Relaxed point defects in Zr6ON (R32)

Each is one defect in a periodic cell, named by the atoms that it adds and removes. Nearby atoms may have rearranged, and its site needn't be the most stable one. Unless it was free, the lattice is the bulk crystal's, which may come from another functional.

One interstitial N atom (N9O8Zr48), relaxed in r2SCAN with the lattice free:
65
Lattice="-5.6528 -9.7909 0 -5.6528 9.7909 0 0 -26.109 -10.4844" pbc="T T T"
Zr -6.536 -31.029 -10.482
Zr -3.804 -29.33 -10.482
Zr -6.642 -27.813 -10.482
Zr -9.456 -26.119 -10.46
Zr -0.943 -24.522 -10.46
Zr -6.634 -24.447 -10.479
Zr -3.803 -22.914 -10.479
Zr -6.545 -21.229 -10.479
Zr -6.583 -17.948 -10.46
O -5.657 -32.655 -9.186
O -2.835 -27.756 -9.186
O -5.661 -22.863 -9.177
O -2.837 -17.97 -9.186
N -5.661 -16.336 -9.179
Zr -4.666 -24.435 -7.851
Zr -7.519 -22.939 -7.851
Zr -4.797 -21.216 -7.851
Zr -1.835 -19.535 -7.856
Zr -10.344 -18.049 -7.856
Zr -4.736 -17.966 -7.884
Zr -7.535 -16.321 -7.884
Zr -4.711 -14.72 -7.884
Zr -4.803 -11.423 -7.856
Zr -7.492 -19.554 -7.84
Zr -1.958 -16.313 -7.84
Zr -7.532 -13.141 -7.84
N -5.639 -19.599 -6.567
N -8.497 -14.723 -6.567
N -2.845 -14.686 -6.567
N -5.661 -9.809 -6.552
Zr -6.516 -17.97 -5.242
Zr -3.818 -16.26 -5.242
Zr -6.648 -14.778 -5.242
Zr -9.341 -13.072 -5.235
Zr -3.704 -13.075 -5.24
Zr -6.65 -11.366 -5.239
Zr -0.994 -11.365 -5.235
Zr -9.468 -9.87 -5.24
Zr -3.817 -9.887 -5.239
Zr -6.514 -8.173 -5.239
Zr -3.81 -6.481 -5.24
Zr -6.646 -4.989 -5.235
N -5.661 -16.336 -3.919
N -8.494 -11.433 -3.915
N -2.837 -11.45 -3.915
N -5.651 -6.543 -3.915
Zr -4.796 -14.717 -2.632
Zr -7.53 -12.995 -2.618
Zr -4.676 -11.484 -2.614
Zr -7.604 -9.824 -2.614
Zr -1.967 -9.834 -2.618
Zr -10.344 -8.103 -2.632
Zr -4.702 -8.118 -2.614
Zr -7.485 -6.597 -2.618
Zr -1.842 -6.605 -2.632
Zr -4.782 -4.926 -2.629
Zr -7.524 -3.221 -2.629
Zr -4.676 -1.698 -2.629
O -5.661 -3.282 -1.304
O -8.477 1.603 -1.291
O -2.83 1.628 -1.291
O -5.675 6.506 -1.291
Zr -3.791 -6.579 -0.009
Zr -3.74 -0.014 -0.009
Zr -3.798 6.539 -0.009
